Relaxed structures from a DFT study of an O vacancy holding one H in amorphous Ga2O3

They can include metastable forms and reference structures, such as a clean host or a free molecule. Learned potentials proposed many of the starting structures, and made any amorphous part.

A periodic cell (Ga72HO107, charge +1), relaxed in r2SCAN:
180
Lattice="12.8193 0 0 0 12.8193 0 0 0 12.8193" pbc="T T T"
O 3.804 7.952 0.103
Ga 8.226 9.339 0.189
O 2.65 12.555 0.236
Ga 11.535 3.95 0.32
O 10.656 2.348 0.366
O 8.168 3.852 0.536
O 5.809 12.763 0.545
Ga 6.486 1.656 0.592
O 1.682 9.821 0.634
Ga 1.601 1.2 0.668
O 8.36 11.098 0.784
Ga 1.921 4.621 0.857
Ga 4.77 6.482 0.912
O 0.426 7.454 0.889
Ga 3.199 10.98 1.041
Ga 11.438 6.914 1.213
O 10.51 12.43 1.153
O 0.078 0.44 1.434
O 6.572 5.531 1.372
O 8.633 8.146 1.444
O 2.047 2.814 1.487
O 11.046 5.173 1.653
Ga 11.195 1.288 1.811
O 3.585 5.434 1.839
Ga 0.329 9.071 1.934
O 4.843 10.673 2.05
Ga 7.377 7.045 2.059
O 5.654 7.788 2.064
O 6.615 2.251 2.319
Ga 7.343 3.963 2.26
Ga 9.06 12.09 2.308
Ga 5.597 12.349 2.447
O 11.474 8.226 2.491
O 12.068 2.875 2.57
O 1.091 5.014 2.593
O 12.414 10.587 2.709
O 4.382 0.931 2.829
O 2.414 11.316 2.833
Ga 0.575 12.182 2.933
O 9.733 0.938 3.062
Ga 1.137 3.002 3.108
O 1.664 8.361 3.075
Ga 5.378 9.279 3.099
O 7.312 12.197 3.125
O 8.87 3.986 3.337
Ga 10.806 4.025 3.369
O 1.662 0.965 3.457
Ga 1.517 6.541 3.548
Ga 5.147 2.478 3.578
O 5.815 4.3 3.621
Ga 4.115 5.077 3.597
O 9.466 10.787 3.582
Ga 10.808 9.485 3.657
O 7.769 6.601 3.812
Ga 3.199 12.812 4.049
O 3.443 3.401 4.139
O 6.952 9.424 4.07
Ga 2.413 9.726 4.067
O 12.361 0.109 4.385
O 4.138 9.089 4.435
Ga 7.823 11.011 4.538
O 3.076 6.283 4.562
O 4.811 11.986 4.589
Ga 8.649 5.214 4.693
O 10.543 5.438 4.665
O 9.829 8.213 4.798
Ga 9.639 1.334 4.854
Ga 8.005 8.101 4.865
O 10.857 2.758 4.955
O 0.969 3.036 4.976
O 0.515 6.79 5.146
O 1.559 10.855 5.13
Ga 0.811 1.15 5.33
O 5.725 1.98 5.294
O 11.554 9.955 5.355
Ga 11.649 11.767 5.571
Ga 5.78 0.193 5.748
O 2.517 0.55 5.805
Ga 2.608 3.469 5.812
Ga 11.709 6.261 5.83
O 8.356 2.085 5.938
O 10.018 12.579 5.894
O 7.38 12.124 5.959
O 7.564 4.877 6.098
Ga 6.598 3.256 6.333
Ga 4.269 8.806 6.274
O 8.524 9.877 6.283
Ga 2.015 6.803 6.363
O 2.426 8.656 6.411
O 7.187 7.593 6.463
Ga 10.311 9.095 6.47
Ga 11.607 3.167 6.557
O 12.364 4.804 6.81
O 2.351 5.007 6.911
Ga 1.568 10.567 6.907
O 12.761 1.766 6.988
O 5.187 4.454 7
Ga 6.235 6.033 7.041
O 0.045 11.9 6.97
O 10.906 7.39 7.121
O 5.493 9.895 7.104
O 4.654 7.245 7.242
Ga 8.83 11.731 7.249
O 3.236 2.565 7.296
O 5.062 0.196 7.49
Ga 7.204 9.196 7.485
Ga 3.173 0.611 7.558
Ga 8.844 2.1 7.718
O 2.967 11.366 7.833
O 10.337 10.49 7.892
O 10.355 3.14 7.973
O 7.19 2.792 8.087
O 1.011 6.907 8.119
Ga 5.562 11.411 8.231
Ga 3.636 4.148 8.305
Ga 0.667 5.074 8.343
O 9.136 0.393 8.407
Ga 11.971 11.117 8.37
O 0.574 9.95 8.48
O 7.43 10.998 8.479
Ga 0.295 1.28 8.723
O 6.666 5.764 8.87
Ga 10.924 6.808 8.907
Ga 4.12 7.497 9.021
O 2.015 0.77 9.069
O 7.621 8.605 9.187
O 1.757 3.975 9.317
Ga 0.94 8.326 9.307
O 2.875 8.832 9.252
Ga 6.632 3.952 9.374
O 11.841 5.246 9.355
O 3.577 5.796 9.421
O 11.92 12.704 9.394
Ga 2.993 10.706 9.623
O 4.859 3.44 9.675
Ga 10.948 3.608 9.776
O 9.345 6.565 9.757
O 11.748 8.234 9.784
Ga 10.205 0.51 9.9
O 12.475 2.545 9.924
O 4.871 10.975 9.853
Ga 7.171 7.056 10.097
O 5.338 7.852 10.331
Ga 7.628 10.101 10.308
O 9.777 2.196 10.391
H 12.614 12.285 10.745
O 7.654 3.86 10.86
Ga 2.449 0.017 10.973
O 4.282 0.65 10.961
Ga 1.187 3.185 10.954
O 7.084 11.79 11.016
Ga 4.439 2.467 11.211
Ga 3.573 5.25 11.164
O 1.179 8.581 11.167
Ga 10.848 8.667 11.327
O 9.94 12.162 11.283
O 9.197 9.509 11.357
Ga 9.457 5.966 11.484
O 1.443 1.454 11.643
O 10.385 4.37 11.581
Ga 5.29 11.982 11.615
O 3 3.549 11.658
O 0.037 11.955 11.661
O 7.69 6.416 11.778
Ga 4.945 8.925 11.81
O 6.74 9.292 11.926
Ga 0.808 10.244 11.872
Ga 9.073 2.799 12.07
O 5.121 5.624 12.079
Ga 8.321 12.328 12.237
Ga 6.778 4.7 12.331
O 2.24 5.912 12.293
O 4.212 10.573 12.253
O 10.634 7.138 12.367
O 5.636 2.958 12.493
O 0.41 4.042 12.488
O 11.786 9.84 12.451
O 8.112 1.254 12.62
Ga 1.941 7.696 12.641
Ga 11.206 11.613 12.556

A periodic cell (Ga72HO107, charge +1), relaxed in HSE06:
180
Lattice="12.8193 0 0 0 12.8193 0 0 0 12.8193" pbc="T T T"
O 3.798 7.944 0.098
Ga 8.215 9.353 0.18
O 2.647 12.56 0.249
Ga 11.528 3.966 0.304
O 10.647 2.371 0.375
O 8.156 3.853 0.528
O 5.814 12.769 0.545
Ga 6.489 1.661 0.59
O 1.675 9.833 0.649
Ga 1.595 1.201 0.667
O 8.373 11.109 0.766
Ga 1.913 4.62 0.868
Ga 4.767 6.478 0.913
O 0.421 7.473 0.885
Ga 3.192 10.988 1.048
O 10.51 12.441 1.137
Ga 11.436 6.927 1.206
O 6.577 5.545 1.366
O 8.603 8.158 1.43
O 0.078 0.457 1.452
O 2.03 2.816 1.488
O 11.065 5.184 1.645
Ga 11.193 1.297 1.803
O 3.587 5.43 1.837
Ga 0.334 9.07 1.954
Ga 7.362 7.058 2.066
O 5.638 7.791 2.073
O 4.832 10.68 2.061
O 6.621 2.26 2.311
Ga 7.341 3.972 2.252
Ga 9.07 12.091 2.299
Ga 5.599 12.354 2.444
O 11.468 8.237 2.483
O 12.057 2.881 2.583
O 1.1 5.017 2.6
O 12.42 10.59 2.71
O 4.397 0.943 2.83
O 2.413 11.321 2.854
Ga 0.576 12.186 2.938
O 9.75 0.927 3.064
Ga 1.116 2.997 3.104
O 1.659 8.355 3.091
Ga 5.367 9.283 3.106
O 7.318 12.194 3.107
O 8.872 4.011 3.323
Ga 10.8 4.033 3.369
O 1.668 0.969 3.458
Ga 5.167 2.483 3.584
O 5.819 4.305 3.602
Ga 4.118 5.071 3.59
Ga 1.528 6.535 3.564
O 9.458 10.78 3.566
Ga 10.799 9.484 3.657
O 7.774 6.618 3.812
Ga 3.211 0.01 4.039
O 6.944 9.43 4.073
Ga 2.411 9.729 4.071
O 3.474 3.403 4.158
O 12.383 0.104 4.4
O 4.133 9.099 4.446
Ga 7.82 11.016 4.519
O 3.086 6.274 4.559
O 4.824 12.008 4.576
Ga 8.646 5.226 4.684
O 10.541 5.437 4.672
O 9.819 8.221 4.798
Ga 9.656 1.328 4.855
Ga 8 8.113 4.87
O 10.858 2.763 4.96
O 0.991 3.031 4.972
O 1.53 10.81 5.148
O 0.519 6.774 5.157
Ga 0.828 1.151 5.331
O 5.75 1.982 5.295
O 11.537 9.959 5.347
Ga 11.661 11.763 5.576
Ga 5.791 0.196 5.747
O 2.524 0.533 5.801
Ga 2.618 3.48 5.81
Ga 11.713 6.248 5.837
O 8.372 2.078 5.933
O 7.388 12.117 5.947
O 10.028 12.572 5.888
O 7.562 4.88 6.085
Ga 6.604 3.263 6.338
Ga 4.273 8.795 6.282
O 8.525 9.869 6.291
Ga 2.003 6.799 6.38
O 2.441 8.633 6.437
O 7.186 7.594 6.462
Ga 10.31 9.093 6.466
Ga 11.614 3.157 6.56
O 12.37 4.793 6.815
O 2.361 5.012 6.913
Ga 1.567 10.563 6.92
O 12.771 1.761 6.984
O 5.201 4.455 7.014
O 0.044 11.893 6.979
Ga 6.245 6.032 7.051
O 10.914 7.388 7.117
O 5.494 9.893 7.102
Ga 8.834 11.723 7.241
O 3.237 2.568 7.289
O 4.677 7.25 7.264
O 5.06 0.181 7.479
Ga 7.201 9.195 7.485
Ga 3.176 0.611 7.551
Ga 8.851 2.093 7.706
O 2.965 11.358 7.836
O 10.344 10.488 7.882
O 10.365 3.121 7.974
O 7.208 2.799 8.081
O 1.009 6.901 8.138
Ga 5.562 11.404 8.23
Ga 3.64 4.144 8.308
O 9.142 0.39 8.397
Ga 0.664 5.072 8.353
Ga 11.971 11.115 8.372
O 0.57 9.948 8.486
O 7.43 10.998 8.477
Ga 0.3 1.269 8.717
O 6.682 5.76 8.873
Ga 10.934 6.81 8.902
Ga 4.111 7.49 9.028
O 2.019 0.767 9.057
O 7.588 8.607 9.191
O 1.758 3.981 9.322
O 11.832 5.239 9.344
Ga 0.941 8.33 9.316
O 2.872 8.827 9.268
Ga 6.636 3.947 9.369
O 3.586 5.787 9.432
O 11.92 12.7 9.396
Ga 2.996 10.705 9.62
O 4.867 3.428 9.666
Ga 10.957 3.597 9.772
O 9.362 6.599 9.759
O 11.755 8.226 9.792
O 4.87 10.975 9.85
Ga 10.206 0.509 9.89
O 12.488 2.544 9.91
Ga 7.141 7.062 10.102
O 5.32 7.845 10.344
Ga 7.615 10.102 10.305
O 9.796 2.192 10.399
H 12.62 12.274 10.755
O 7.649 3.85 10.858
Ga 2.45 0.011 10.977
O 4.278 0.648 10.971
Ga 1.191 3.179 10.953
O 7.072 11.785 11.018
Ga 4.445 2.464 11.203
Ga 3.568 5.242 11.172
O 1.185 8.592 11.176
Ga 10.826 8.659 11.316
O 9.183 9.512 11.348
O 9.925 12.167 11.27
Ga 9.453 5.97 11.468
O 1.443 1.447 11.643
O 3.004 3.539 11.646
O 10.38 4.376 11.57
Ga 5.283 11.983 11.62
O 0.027 11.942 11.667
O 7.686 6.402 11.758
Ga 4.936 8.928 11.816
O 6.731 9.292 11.922
Ga 0.783 10.232 11.901
Ga 9.068 2.803 12.065
O 5.114 5.614 12.086
Ga 8.311 12.337 12.224
Ga 6.775 4.697 12.324
O 2.237 5.904 12.304
O 4.213 10.575 12.261
O 10.618 7.141 12.368
O 11.759 9.842 12.431
O 5.637 2.951 12.484
O 0.407 4.036 12.484
Ga 11.18 11.61 12.538
O 8.107 1.259 12.608
Ga 1.937 7.687 12.64
